Relaxed structures from a DFT study of P on S's site beside a vacancy of S in the same plane in free-standing monolayer 2H-WS2

They can include metastable forms and reference structures, such as a clean host or a free molecule. Learned potentials proposed many of the starting structures, and made any amorphous part.

A slab (PS70W36, charge +1), relaxed in rev-vdW-DF2:
107
Lattice="19.0394 0 0 -9.5197 16.4886 0 0 0 19" pbc="T T F"
S -1.587 4.592 7.823
S 1.583 4.615 7.938
S 14.277 4.605 7.941
S -3.189 7.32 7.932
S 0.014 7.321 7.934
S -0.037 1.834 7.958
S 3.181 1.832 7.984
S 6.354 1.835 8.003
S 9.514 1.838 8.007
S 12.686 1.837 7.991
S 15.886 1.828 7.974
S 4.755 4.588 8.005
S 7.932 4.591 8.016
S 11.106 4.587 8.003
S 3.179 7.344 7.995
S 6.349 7.332 8.02
S 9.513 7.332 8.02
S 12.682 7.336 7.996
S -4.766 10.074 7.994
S -1.585 10.085 7.975
S 1.594 10.077 7.998
S 4.759 10.079 8.021
S 7.929 10.082 8.028
S 11.103 10.076 8.016
S -6.349 12.825 8.016
S -3.171 12.826 7.997
S 0.001 12.827 8.002
S 3.176 12.827 8.019
S 6.348 12.825 8.029
S 9.511 12.822 8.023
S -7.93 15.568 7.998
S -4.76 15.573 8.006
S -1.584 15.579 8.005
S 1.588 15.573 8.009
S 4.759 15.57 8.013
S 7.932 15.586 8.03
W 1.538 2.766 9.511
W 14.305 2.768 9.53
W -1.581 2.877 9.501
W -3.111 5.462 9.455
W -0.07 5.46 9.452
W -1.588 8.218 9.514
W 0.037 0.016 9.59
W 3.165 0.015 9.57
W 6.344 0.004 9.579
W 9.524 0.004 9.582
W 12.696 0.016 9.578
W 15.847 0.012 9.588
W 4.761 2.747 9.57
W 7.931 2.757 9.586
W 11.106 2.754 9.577
W 3.15 5.515 9.56
W 6.334 5.496 9.59
W 9.528 5.496 9.591
W 12.713 5.505 9.562
W -4.747 8.227 9.556
W 1.572 8.229 9.559
W 4.756 8.242 9.591
W 7.931 8.25 9.601
W 11.106 8.242 9.588
W -6.341 10.989 9.584
W -3.174 10.983 9.563
W 0 10.983 9.567
W 3.166 10.992 9.591
W 6.337 10.991 9.604
W 9.525 10.991 9.6
W -4.749 13.737 9.58
W -1.587 13.743 9.577
W 1.58 13.74 9.586
W 4.764 13.745 9.598
W 11.096 13.742 9.587
W 7.932 13.759 9.601
P -0.065 1.944 11.118
S 3.136 1.86 11.122
S 12.72 1.862 11.135
S 15.906 1.917 11.095
S 1.485 4.591 11.085
S 4.724 4.58 11.149
S 14.38 4.591 11.089
S -3.122 7.246 11.079
S -0.056 7.243 11.081
S 12.716 7.323 11.147
S -1.588 10.036 11.12
S -4.743 10.053 11.144
S 1.567 10.054 11.149
S -3.166 12.811 11.15
S -4.766 15.579 11.149
S 6.34 1.836 11.157
S 9.523 1.838 11.157
S 7.93 4.585 11.165
S 11.135 4.583 11.152
S 3.147 7.325 11.152
S 6.339 7.324 11.171
S 9.525 7.326 11.17
S 4.745 10.071 11.173
S 7.932 10.08 11.177
S 11.119 10.072 11.168
S -6.339 12.826 11.154
S -0.009 12.812 11.152
S 3.164 12.826 11.166
S 6.345 12.83 11.176
S 9.522 12.829 11.171
S -7.921 15.584 11.161
S -1.587 15.575 11.154
S 1.59 15.579 11.157
S 4.75 15.591 11.166
S 7.937 15.608 11.154

A slab (PS70W36, net moment 1 μB), relaxed in rev-vdW-DF2:
107
Lattice="19.0394 0 0 -9.5197 16.4886 0 0 0 19" pbc="T T F"
S -1.584 4.592 7.825
S -0.032 1.834 7.949
S 1.58 4.617 7.935
S 14.283 4.603 7.942
S -3.188 7.318 7.936
S 0.014 7.32 7.937
S 3.18 1.827 7.98
S 6.351 1.835 8.002
S 9.517 1.837 8.006
S 12.688 1.833 7.988
S 15.884 1.826 7.962
S 4.757 4.588 8.001
S 7.932 4.588 8.015
S 11.106 4.588 8.002
S 3.179 7.341 7.995
S 6.347 7.333 8.019
S 9.516 7.332 8.019
S 12.685 7.334 7.997
S -4.765 10.074 7.996
S -1.586 10.084 7.978
S 1.592 10.077 7.999
S 4.761 10.08 8.02
S 7.93 10.08 8.027
S 11.103 10.078 8.017
S -6.348 12.823 8.014
S -3.173 12.826 8
S 0.003 12.827 8.003
S 3.176 12.825 8.018
S 6.346 12.825 8.025
S 9.515 12.824 8.02
S -7.931 15.57 7.997
S -4.759 15.572 8.003
S -1.585 15.576 8.005
S 1.587 15.573 8.007
S 4.761 15.571 8.008
S 7.929 15.578 8.018
W 1.544 2.77 9.507
W 14.305 2.768 9.525
W -1.581 2.86 9.487
W -3.105 5.462 9.459
W -0.07 5.46 9.455
W -1.587 8.215 9.516
W 0.018 0.021 9.578
W 3.166 0.009 9.568
W 6.345 0.004 9.578
W 9.522 0.004 9.581
W 12.697 0.01 9.575
W 15.857 0.015 9.578
W 4.753 2.75 9.566
W 7.931 2.752 9.584
W 11.112 2.754 9.573
W 3.149 5.508 9.556
W 6.337 5.497 9.588
W 9.526 5.497 9.589
W 12.715 5.5 9.561
W -4.748 8.228 9.557
W 1.574 8.23 9.559
W 4.753 8.244 9.589
W 7.931 8.246 9.599
W 11.11 8.243 9.588
W -6.341 10.988 9.585
W -3.171 10.984 9.566
W -0.001 10.984 9.568
W 3.167 10.99 9.59
W 6.342 10.994 9.601
W 9.522 10.995 9.598
W -7.937 13.745 9.585
W -4.755 13.74 9.58
W -1.587 13.74 9.578
W 1.584 13.741 9.585
W 4.761 13.747 9.594
W 7.931 13.752 9.594
P -0.063 1.942 11.123
S 3.128 1.858 11.118
S 12.725 1.858 11.13
S 15.909 1.916 11.092
S 1.485 4.585 11.085
S 4.725 4.579 11.144
S 11.135 4.582 11.149
S 14.382 4.587 11.089
S -3.122 7.246 11.084
S -0.053 7.243 11.083
S 3.148 7.32 11.148
S 12.716 7.319 11.146
S -1.587 10.035 11.122
S -4.743 10.053 11.145
S 1.568 10.054 11.149
S -3.169 12.813 11.15
S -4.766 15.58 11.149
S 6.334 1.837 11.152
S 9.526 1.838 11.154
S 7.931 4.582 11.161
S 6.337 7.324 11.168
S 9.526 7.326 11.168
S 4.749 10.073 11.17
S 7.933 10.079 11.175
S 11.116 10.074 11.166
S -6.341 12.826 11.156
S -0.005 12.814 11.152
S 3.167 12.826 11.164
S 6.345 12.833 11.172
S 9.522 12.834 11.168
S -7.932 15.592 11.154
S -1.587 15.574 11.153
S 1.591 15.581 11.155
S 4.758 15.594 11.16
S 7.936 15.605 11.15

A slab (PS70W36, charge -1), relaxed in rev-vdW-DF2:
107
Lattice="19.0394 0 0 -9.5197 16.4886 0 0 0 19" pbc="T T F"
S -1.579 4.585 7.83
S -0.025 1.833 7.926
S 15.881 1.821 7.937
S 1.575 4.613 7.933
S 14.291 4.6 7.942
S -3.184 7.314 7.941
S 0.013 7.317 7.941
S 3.175 1.826 7.975
S 6.348 1.834 7.999
S 9.519 1.835 8.002
S 12.689 1.829 7.979
S 4.758 4.588 7.993
S 7.934 4.586 8.012
S 11.11 4.587 7.999
S 3.177 7.339 7.993
S 6.347 7.334 8.016
S 9.519 7.332 8.018
S 12.69 7.333 7.998
S -4.764 10.073 8
S -1.587 10.082 7.981
S 1.59 10.076 7.999
S 4.761 10.081 8.017
S 7.932 10.08 8.024
S 11.105 10.079 8.018
S -6.348 12.824 8.011
S -3.175 12.825 8.003
S 0.001 12.826 8.003
S 3.174 12.823 8.012
S 6.344 12.825 8.015
S 9.518 12.826 8.015
S -7.935 15.574 7.994
S -4.761 15.571 8
S -1.587 15.573 8.004
S 1.585 15.57 8.002
S 4.761 15.569 7.996
S 7.926 15.57 7.992
W -1.578 2.822 9.463
W 1.543 2.771 9.505
W 14.308 2.763 9.515
W -3.093 5.457 9.462
W -0.069 5.459 9.459
W -1.587 8.215 9.519
W -0.014 0.036 9.554
W 3.164 0.007 9.564
W 6.343 0.002 9.575
W 9.521 0.002 9.577
W 12.699 0.006 9.567
W 15.87 0.017 9.556
W 7.932 2.749 9.579
W 4.747 2.753 9.559
W 11.117 2.752 9.567
W 3.15 5.501 9.551
W 6.338 5.496 9.582
W 9.528 5.496 9.585
W 12.719 5.496 9.558
W -4.745 8.226 9.56
W 1.573 8.23 9.558
W 4.752 8.245 9.585
W 7.932 8.245 9.595
W 11.114 8.243 9.587
W -6.34 10.99 9.586
W -3.171 10.983 9.569
W -0.002 10.984 9.569
W 3.166 10.989 9.587
W 6.343 10.997 9.595
W 9.521 10.997 9.594
W -4.76 13.742 9.58
W -1.587 13.738 9.578
W 1.585 13.741 9.581
W 4.758 13.749 9.585
W -7.935 13.751 9.58
W 7.93 13.752 9.581
S 6.329 1.838 11.145
S 9.529 1.837 11.147
P -0.06 1.937 11.148
S 3.119 1.86 11.111
S 12.732 1.853 11.121
S 15.919 1.913 11.081
S 1.487 4.577 11.083
S 4.725 4.578 11.138
S 11.139 4.579 11.145
S 14.388 4.578 11.084
S -3.118 7.241 11.089
S -0.051 7.242 11.086
S 3.148 7.315 11.143
S 12.719 7.315 11.145
S -1.587 10.035 11.124
S -4.743 10.053 11.147
S 1.569 10.053 11.147
S -3.172 12.815 11.149
S -0.004 12.815 11.15
S -7.955 15.61 11.14
S -4.771 15.583 11.147
S 1.593 15.581 11.149
S 4.771 15.599 11.146
S 7.937 15.61 11.141
S 7.931 4.579 11.156
S 6.337 7.324 11.162
S 9.527 7.325 11.164
S 4.751 10.075 11.165
S 7.933 10.08 11.17
S 11.115 10.076 11.164
S -6.347 12.831 11.157
S 3.17 12.827 11.159
S 6.346 12.84 11.163
S 9.519 12.842 11.16
S -1.589 15.574 11.15

A slab (PS70W36, charge -2, net moment 1 μB), relaxed in rev-vdW-DF2:
107
Lattice="19.0394 0 0 -9.5197 16.4886 0 0 0 19" pbc="T T F"
S -1.587 4.6 7.826
S -0.018 1.837 7.934
S 1.596 4.602 7.925
S 14.253 4.587 7.912
S -3.189 7.346 7.917
S 0.008 7.309 7.949
S 3.192 1.817 7.967
S 6.356 1.828 7.998
S 9.52 1.829 8.003
S 12.692 1.827 7.983
S 15.895 1.839 7.956
S 4.763 4.586 7.993
S 7.931 4.584 8.011
S 11.096 4.583 7.991
S 3.174 7.337 8
S 6.343 7.335 8.02
S 9.511 7.335 8.015
S 12.679 7.339 7.984
S -4.766 10.085 7.993
S -1.583 10.076 7.986
S 1.588 10.072 8.008
S 4.758 10.083 8.028
S 7.927 10.086 8.029
S 11.099 10.087 8.016
S -6.349 12.83 8.012
S -3.17 12.825 8.005
S 0.005 12.823 8.012
S 3.175 12.825 8.025
S 6.342 12.832 8.028
S 9.514 12.834 8.021
S -7.933 15.579 7.998
S -4.754 15.567 8
S -1.581 15.568 8.008
S 1.589 15.567 8.011
S 4.765 15.578 8.008
S 7.925 15.581 8.004
W -3.155 5.471 9.416
W 1.571 2.761 9.505
W 14.304 2.776 9.515
W -1.532 2.857 9.483
W -0.037 5.403 9.462
W 12.706 5.495 9.541
W -4.752 8.233 9.542
W -1.597 8.204 9.517
W -0.008 0.043 9.561
W 3.175 0.005 9.564
W 9.523 0 9.582
W 12.698 0.008 9.576
W 15.872 0.03 9.566
W 4.757 2.747 9.558
W 7.935 2.746 9.579
W 11.114 2.75 9.566
W 3.155 5.492 9.553
W 6.339 5.494 9.584
W 9.523 5.496 9.582
W 1.569 8.223 9.561
W 4.75 8.242 9.592
W 7.929 8.248 9.597
W 11.108 8.247 9.58
W -6.342 10.994 9.584
W -3.17 10.984 9.568
W -0.004 10.982 9.577
W 3.163 10.989 9.597
W 6.341 11.001 9.605
W 9.518 11.003 9.597
W -4.756 13.741 9.582
W -1.585 13.736 9.584
W 1.585 13.741 9.593
W -7.933 13.756 9.584
W 4.758 13.756 9.598
W 7.931 13.761 9.591
W -3.171 16.487 9.577
S 6.336 1.835 11.146
S 3.137 1.853 11.113
S 12.734 1.862 11.122
S 15.936 1.94 11.084
S 1.504 4.551 11.099
S 4.73 4.572 11.139
S 11.136 4.582 11.139
S 14.374 4.592 11.076
S -3.141 7.23 11.073
S -0.052 7.21 11.079
S 3.144 7.308 11.145
S 12.715 7.316 11.128
S -1.591 10.023 11.123
S -4.745 10.05 11.141
S -7.948 15.614 11.143
S -4.765 15.58 11.149
S 7.941 15.623 11.149
S 9.532 1.838 11.15
P -0.031 1.947 11.169
S 7.933 4.578 11.155
S 6.337 7.322 11.166
S 9.527 7.326 11.161
S 1.564 10.045 11.155
S 4.749 10.073 11.172
S 7.933 10.082 11.174
S 11.114 10.076 11.161
S -6.345 12.832 11.158
S -3.171 12.811 11.153
S -0.004 12.812 11.16
S 3.17 12.828 11.17
S 6.347 12.845 11.173
S 9.522 12.847 11.165
S -1.586 15.573 11.155
S 1.594 15.582 11.159
S 4.772 15.61 11.158
